Relaxed surfaces of Ag2Ti2VPO10 (Pna21)

Miller indices refer to the conventional cell with roughly a = 12.8 Å, b = 6.3 Å, c = 10.5 Å. A slab's termination, or an adsorbate's site, needn't be the most stable one. Unless it was free, the lattice is the bulk crystal's, which may come from another functional.

A (201) slab (16 Ag, 80 O, 8 P, 16 Ti and 8 V atoms), relaxed in r2SCAN+rVV10 with the first 54 atoms held:
128
Lattice="6.2741 0 0 0 24.554 0 0 0 26.5731" pbc="T T F"
O 0.494 10.967 11.344
O 2.643 23.244 11.344
O 4.712 0.473 11.427
O 4.699 12.75 11.427
Ti 2.785 0.415 11.607
Ti 3.489 6.569 11.581
Ti 0.352 12.692 11.607
Ti 5.922 18.846 11.581
O 2.78 2.695 11.658
O 1.562 6.436 11.716
O 0.357 14.972 11.658
O 1.575 18.713 11.716
O 5.423 6.985 11.758
O 3.989 19.262 11.758
O 0.852 0.764 11.894
O 2.285 13.041 11.894
O 3.323 10.728 11.983
O 6.089 23.005 11.983
V 4.198 3.541 12.068
V 5.213 15.818 12.068
P 3.526 12.23 12.257
P 5.885 24.507 12.257
Ag 5.222 9.386 12.612
Ag 4.19 21.663 12.612
O 3.812 5.053 12.807
O 1.288 9.064 12.797
O 5.599 17.33 12.807
O 1.849 21.341 12.797
O 4.986 2.644 13.26
O 4.425 14.921 13.26
O 2.991 0.55 13.54
O 0.146 12.827 13.54
Ag 1.052 2.628 13.632
O 3.494 7.665 13.581
Ag 2.085 14.905 13.632
O 5.917 19.942 13.581
O 5.622 0.097 13.776
O 3.789 12.374 13.776
V 2.076 8.42 14.142
V 1.061 20.697 14.142
Ti 4.287 1.281 14.609
Ti 5.125 13.558 14.609
Ag 4.654 6.06 14.832
O 0.926 7.27 14.823
Ag 4.757 18.337 14.832
O 2.211 19.547 14.823
O 2.952 2.689 15.112
O 2.462 9.772 15.144
Ag 1.62 12.033 15.104
O 0.186 14.966 15.112
O 0.675 22.049 15.144
Ag 1.517 24.31 15.104
O 5.78 2.232 15.619
O 3.631 14.509 15.619
O 0.991 0.463 7.443
O 2.146 12.74 7.443
Ag 6.115 2.155 7.701
Ag 3.296 14.432 7.701
O 5.09 3.935 7.89
O 6.171 11.26 7.853
O 4.321 16.212 7.89
O 3.24 23.537 7.853
V 1.2 11.976 8.582
V 1.937 24.253 8.582
Ag 4.292 11.027 8.674
Ag 5.119 23.304 8.674
O 2.294 10.652 9.329
O 0.843 22.929 9.329
Ti 5.13 4.746 9.376
Ti 4.281 17.023 9.376
O 0.213 6.044 9.632
O 2.924 18.321 9.632
O 2.492 0.824 9.764
O 0.645 13.101 9.764
O 3.643 5.641 10.066
O 5.768 17.918 10.066
O 0.651 8.381 10.324
O 2.486 20.657 10.324
O 5.357 3.563 10.775
Ti 1.994 9.66 10.849
O 4.054 15.84 10.775
Ti 1.143 21.937 10.849
P 0.402 6.959 10.854
P 2.735 19.236 10.854
O 3.232 8.336 10.959
O 6.179 20.613 10.959
O 2.501 5.057 15.938
O 0.636 17.334 15.938
O 4.075 0.352 16.265
O 5.336 12.629 16.265
P 2.783 3.587 16.365
Ti 1.137 6.438 16.395
P 0.354 15.864 16.365
Ti 2 18.715 16.395
O 6.192 5.048 16.494
O 3.219 17.325 16.494
Ti 2.826 9.455 16.941
Ti 0.311 21.732 16.941
Ti 5.962 3.169 17.018
O 2.579 7.616 17.029
Ti 3.449 15.446 17.018
O 0.558 19.893 17.029
O 4.73 9.364 17.103
O 4.681 21.641 17.103
O 1.63 3.07 17.231
O 4.045 3.643 17.236
O 1.507 15.347 17.231
O 5.366 15.92 17.236
O 2.99 11.399 17.43
O 0.147 23.676 17.43
O 6.218 7.419 17.531
O 0.957 9.689 17.528
O 3.193 19.696 17.531
O 2.18 21.966 17.528
Ag 4.249 6.204 17.647
Ag 5.162 18.481 17.647
V 5.073 0.25 17.727
V 4.338 12.527 17.727
P 5.951 8.91 18.011
P 3.46 21.187 18.011
Ag 1.046 12.206 18.067
Ag 2.091 24.483 18.067
O 5.722 1.763 18.278
O 3.689 14.04 18.278
O 5.306 11.988 18.909
O 4.105 24.265 18.909
O 5.646 8.982 19.44
O 3.765 21.259 19.44

A (100) slab (8 Ag, 40 O, 4 P, 8 Ti and 4 V atoms), relaxed in r2SCAN+rVV10 with the first 44 atoms held:
64
Lattice="6.2741 0 0 0 10.4932 0 0 0 31.1744" pbc="T T F"
O 0.494 3.722 11.493
P 3.526 5.276 11.618
Ti 1.987 2.385 11.862
O 0.652 0.941 11.96
O 3.323 3.85 12.163
O 3.283 1.206 12.397
O 0.146 6.452 12.405
O 0.186 9.096 12.638
O 3.789 6.187 12.841
Ti 5.125 7.632 12.939
P 0.389 0.03 13.184
O 3.631 8.969 13.308
Ag 5.222 3.03 13.397
O 1.288 2.85 13.723
O 5.423 0.534 13.915
Ti 3.489 0.087 13.978
O 1.562 0.043 14.163
Ag 1.62 6.586 14.153
O 5.348 7.615 14.788
O 3.494 2.062 15.119
V 2.076 2.998 15.207
O 2.462 4.674 15.361
O 3.812 9.92 15.814
V 4.198 8.245 15.967
O 2.78 7.309 16.055
O 0.926 2.369 16.386
Ag 4.654 1.339 17.021
O 4.712 5.29 17.012
Ti 2.785 5.333 17.196
O 0.852 5.781 17.26
O 4.986 8.097 17.451
Ag 1.052 8.276 17.777
O 2.643 3.722 17.866
P 5.885 5.276 17.991
Ti 1.15 2.385 18.235
O 2.485 0.941 18.333
O 6.089 3.85 18.537
O 6.128 1.206 18.77
O 2.991 6.452 18.778
O 2.952 9.096 19.011
O 5.622 6.187 19.215
Ti 4.287 7.632 19.312
P 2.748 0.03 19.557
O 5.78 8.969 19.682
O 2.037 2.977 7.348
O 6.086 2.079 8.485
V 1.141 3.064 8.66
O 0.65 4.785 9.012
Ag 4.201 2.288 9.249
O 2.232 2.403 10.036
O 4.683 5.394 10.636
Ti 0.362 5.229 10.726
O 2.27 5.857 10.943
Ag 2.117 8.107 11.777
Ag 4.158 2.86 19.397
O 4.005 0.61 20.231
Ti 5.912 10.475 20.449
O 1.591 0.147 20.539
O 4.042 7.649 21.139
Ag 2.073 7.534 21.926
O 5.624 10.032 22.162
V 5.133 8.311 22.515
O 0.188 7.326 22.689
O 4.237 8.224 23.827

A (001) slab (8 Ag, 40 O, 4 P, 8 Ti and 4 V atoms), relaxed in r2SCAN+rVV10 with the first 28 atoms held:
64
Lattice="6.2741 0 0 0 12.7464 0 0 0 24.9284" pbc="T T F"
O 3.812 6.147 10.818
O 5.599 12.52 10.818
O 1.575 1.424 11.434
P 2.748 2.404 11.421
O 1.562 7.798 11.434
P 0.389 8.777 11.421
Ti 5.922 1.609 11.478
Ti 3.489 7.982 11.478
O 3.989 1.673 11.925
O 5.423 8.046 11.925
O 2.485 3.627 12.332
O 0.652 10.001 12.332
O 6.128 3.191 12.597
O 3.283 9.564 12.597
Ag 4.654 4.939 12.73
Ag 4.757 11.313 12.73
O 5.917 0.468 13.453
O 3.494 6.841 13.453
Ti 1.15 3.725 13.776
O 0.926 5.574 13.76
Ti 1.987 10.098 13.776
O 2.211 11.947 13.76
O 1.849 1.864 14.241
O 1.288 8.237 14.241
V 1.061 0.38 14.389
Ag 4.19 2.19 14.421
V 2.076 6.753 14.389
Ag 5.222 8.563 14.421
O 3.057 2.697 7.315
O 0.08 9.07 7.315
Ag 1.856 1.06 7.825
Ag 1.281 7.433 7.825
O 4.684 0.825 8.32
O 4.727 7.199 8.32
O 2.312 5.746 8.51
O 0.825 12.119 8.51
Ti 4.202 2.694 8.581
O 4.821 4.514 8.627
Ti 5.21 9.068 8.581
O 4.59 10.887 8.627
V 3.897 5.92 9.093
V 5.514 12.293 9.093
Ag 0.871 4.18 9.215
Ag 2.266 10.553 9.215
O 5.836 2.452 9.935
O 3.575 8.826 9.935
O 2.938 2.921 9.981
O 0.199 9.294 9.981
O 2.78 4.079 15.021
O 0.357 10.452 15.021
O 6.107 3.521 15.199
O 3.305 9.895 15.199
O 0.631 0.145 16.054
O 2.506 6.518 16.054
Ti 2.832 4.798 16.59
Ti 0.305 11.171 16.59
P 5.967 3.66 16.779
P 3.444 10.033 16.779
O 4.713 4.63 16.966
O 4.698 11.003 16.966
O 1.053 4.373 17.189
O 2.084 10.746 17.189
O 5.726 2.368 17.432
O 3.686 8.741 17.432

A (101) slab (16 Ag, 80 O, 8 P, 16 Ti and 8 V atoms), relaxed in r2SCAN+rVV10 with the first 84 atoms held:
128
Lattice="6.2741 0 0 0 16.5099 0 0 0 33.6389" pbc="T T F"
O 3.494 3.421 11.679
O 4.063 12.126 11.706
O 5.78 14.129 11.81
P 3.526 8.167 11.935
O 2.285 9.052 11.86
Ag 4.654 1.493 12.33
O 0.357 10.953 12.274
V 2.076 3.948 12.458
O 0.926 2.637 12.721
O 2.485 0.227 12.856
V 5.213 11.616 12.941
P 2.748 15.213 12.931
O 6.128 0.058 13.338
O 0.146 8.307 13.343
O 3.789 7.801 13.417
Ti 5.922 14.635 13.48
O 1.575 14.465 13.563
O 2.462 4.894 13.849
O 4.425 10.376 13.77
O 3.989 14.969 13.785
Ti 1.15 1.22 13.909
Ag 2.085 10.239 14.116
O 5.599 12.799 14.137
Ag 1.62 7.041 14.558
Ti 5.125 8.644 14.594
O 2.643 2.355 14.707
O 6.089 1.918 15.231
Ag 4.19 0.444 15.383
O 4.712 4.011 15.374
O 1.849 0.079 15.451
Ti 2.785 3.896 15.525
O 0.186 9.807 15.533
O 5.917 15.01 15.73
O 5.348 7.206 15.756
O 0.852 4.131 15.911
O 3.631 9.208 15.861
P 5.885 3.246 15.986
O 2.78 6.033 16.325
Ag 4.757 13.082 16.381
V 1.061 15.537 16.509
O 2.211 14.227 16.772
O 0.652 11.816 16.907
V 4.198 6.695 16.992
P 0.389 10.292 16.981
O 2.991 3.386 17.394
O 3.283 11.647 17.389
O 5.622 2.881 17.467
Ti 3.489 9.715 17.53
O 1.562 9.545 17.614
O 4.986 5.456 17.821
O 5.423 10.048 17.835
O 0.675 16.484 17.9
Ti 1.987 12.81 17.96
Ag 1.052 5.318 18.166
O 3.812 7.879 18.188
Ag 1.517 2.121 18.609
Ti 4.287 3.723 18.644
O 0.494 13.945 18.758
O 3.323 13.508 19.282
Ag 5.222 12.034 19.433
O 4.699 15.6 19.424
O 1.288 11.668 19.502
O 2.952 4.887 19.584
Ti 0.352 15.486 19.575
O 4.063 2.285 19.807
O 3.494 10.09 19.781
O 5.78 4.288 19.911
P 3.526 14.836 20.036
O 2.285 15.721 19.961
O 0.357 1.112 20.375
Ag 4.654 8.162 20.431
V 2.076 10.617 20.559
O 0.926 9.306 20.823
V 5.213 1.775 21.042
P 2.748 5.372 21.032
O 2.485 6.896 20.958
O 6.128 6.727 21.44
O 0.146 14.976 21.445
O 3.789 14.47 21.518
Ti 5.922 4.794 21.581
O 1.575 4.624 21.665
O 4.425 0.535 21.871
O 3.989 5.128 21.886
O 2.462 11.563 21.951
O 1.899 10.084 7.415
O 6.026 8.301 7.546
V 1.087 8.946 8.321
Ag 3.076 11.581 8.289
Ag 4.721 6.895 8.399
O 2.202 7.58 8.705
O 4.139 13.21 9.093
O 3.461 5.264 9.178
O 0.583 9.749 9.788
Ti 2.187 6.188 9.923
O 0.477 7.179 10.692
Ti 4.269 13.609 10.735
Ag 5.262 5.123 10.763
O 1.298 4.838 11.212
O 3.338 6.793 11.278
O 4.691 8.902 11.303
Ti 0.365 8.794 11.365
O 2.956 14.781 11.468
Ti 1.141 7.961 21.958
Ag 1.973 0.569 22.15
O 5.606 2.999 22.191
Ag 1.785 13.876 22.597
Ti 5.138 15.366 22.688
O 2.605 8.811 22.96
Ag 4.239 7.274 23.167
O 6.246 8.398 23.446
O 4.791 10.429 23.4
Ti 2.881 10.572 23.474
O 3.31 15.921 23.819
O 0.08 16.337 23.771
O 5.101 13.84 23.875
O 0.972 10.598 24.038
P 5.95 9.744 24.237
O 0.294 2.137 24.842
O 3.09 11.985 24.817
P 0.14 0.702 25.102
V 4.302 13.21 25.273
Ti 3.262 16.191 25.508
O 5.548 9.516 25.63
O 1.418 0.105 25.842
O 5.068 0.304 25.84
Ag 1.147 12.333 25.79
O 3.42 14.466 26.122
O 5.407 12.623 26.311

A (101) slab (16 Ag, 80 O, 8 P, 16 Ti and 8 V atoms), relaxed in r2SCAN+rVV10 with the first 84 atoms held:
128
Lattice="6.2741 0 0 0 16.5099 0 0 0 33.6389" pbc="T T F"
O 3.494 3.421 11.679
O 4.063 12.126 11.706
O 5.78 14.129 11.81
P 3.526 8.167 11.935
O 2.285 9.052 11.86
Ag 4.654 1.493 12.33
O 0.357 10.953 12.274
V 2.076 3.948 12.458
O 0.926 2.637 12.721
O 2.485 0.227 12.856
V 5.213 11.616 12.941
P 2.748 15.213 12.931
O 6.128 0.058 13.338
O 0.146 8.307 13.343
O 3.789 7.801 13.417
Ti 5.922 14.635 13.48
O 1.575 14.465 13.563
O 2.462 4.894 13.849
O 4.425 10.376 13.77
O 3.989 14.969 13.785
Ti 1.15 1.22 13.909
Ag 2.085 10.239 14.116
O 5.599 12.799 14.137
Ag 1.62 7.041 14.558
Ti 5.125 8.644 14.594
O 2.643 2.355 14.707
O 6.089 1.918 15.231
Ag 4.19 0.444 15.383
O 4.712 4.011 15.374
O 1.849 0.079 15.451
Ti 2.785 3.896 15.525
O 0.186 9.807 15.533
O 5.917 15.01 15.73
O 5.348 7.206 15.756
O 0.852 4.131 15.911
O 3.631 9.208 15.861
P 5.885 3.246 15.986
O 2.78 6.033 16.325
Ag 4.757 13.082 16.381
V 1.061 15.537 16.509
O 2.211 14.227 16.772
O 0.652 11.816 16.907
V 4.198 6.695 16.992
P 0.389 10.292 16.981
O 2.991 3.386 17.394
O 3.283 11.647 17.389
O 5.622 2.881 17.467
Ti 3.489 9.715 17.53
O 1.562 9.545 17.614
O 4.986 5.456 17.821
O 5.423 10.048 17.835
O 0.675 16.484 17.9
Ti 1.987 12.81 17.96
Ag 1.052 5.318 18.166
O 3.812 7.879 18.188
Ag 1.517 2.121 18.609
Ti 4.287 3.723 18.644
O 0.494 13.945 18.758
O 3.323 13.508 19.282
Ag 5.222 12.034 19.433
O 4.699 15.6 19.424
O 1.288 11.668 19.502
O 2.952 4.887 19.584
Ti 0.352 15.486 19.575
O 4.063 2.285 19.807
O 3.494 10.09 19.781
O 5.78 4.288 19.911
P 3.526 14.836 20.036
O 2.285 15.721 19.961
O 0.357 1.112 20.375
Ag 4.654 8.162 20.431
V 2.076 10.617 20.559
O 0.926 9.306 20.823
V 5.213 1.775 21.042
P 2.748 5.372 21.032
O 2.485 6.896 20.958
O 6.128 6.727 21.44
O 0.146 14.976 21.445
O 3.789 14.47 21.518
Ti 5.922 4.794 21.581
O 1.575 4.624 21.665
O 4.425 0.535 21.871
O 3.989 5.128 21.886
O 2.462 11.563 21.951
O 1.897 10.087 7.418
O 6.025 8.301 7.555
V 1.088 8.949 8.328
Ag 3.072 11.582 8.295
Ag 4.722 6.898 8.412
O 2.206 7.586 8.711
O 4.137 13.21 9.094
O 3.457 5.268 9.177
O 0.585 9.753 9.791
Ti 2.184 6.189 9.926
O 0.474 7.182 10.689
Ti 4.269 13.609 10.736
Ag 5.254 5.118 10.789
O 1.297 4.84 11.212
O 3.339 6.792 11.278
O 4.691 8.902 11.301
Ti 0.364 8.795 11.37
O 2.956 14.781 11.468
Ti 1.142 7.964 21.96
Ag 1.976 0.586 22.144
O 5.606 2.997 22.191
Ag 1.804 13.937 22.667
Ti 5.141 15.363 22.684
O 2.604 8.813 22.959
Ag 4.239 7.279 23.169
O 6.246 8.4 23.445
O 4.792 10.433 23.396
Ti 2.881 10.577 23.474
O 3.295 15.906 23.814
O 0.084 16.347 23.761
O 5.113 13.849 23.877
O 0.972 10.597 24.047
P 5.947 9.745 24.237
O 0.299 2.14 24.845
O 3.094 11.997 24.807
P 0.139 0.704 25.096
V 4.31 13.215 25.274
Ti 3.256 16.187 25.504
O 5.535 9.512 25.626
O 1.413 0.099 25.839
O 5.063 0.306 25.826
Ag 1.15 12.375 25.759
O 3.423 14.468 26.127
O 5.413 12.624 26.313
